Relaxed surfaces of In3S4 (R-3m)

Miller indices refer to the conventional cell with roughly a = 3.9 Å, c = 36.7 Å. A slab's termination, or an adsorbate's site, needn't be the most stable one. Unless it was free, the lattice is the bulk crystal's, which may come from another functional.

A (0001) slab (In3S4), relaxed in r2SCAN+rVV10:
7
Lattice="3.841 0 0 -1.9205 3.3264 0 0 0 23.535" pbc="T T F"
S 0 0 7.17
In 0 2.218 8.363
S 1.92 1.109 10.214
In 0 0 11.768
S 0 2.218 13.321
In 1.92 1.109 15.172
S 0 0 16.365
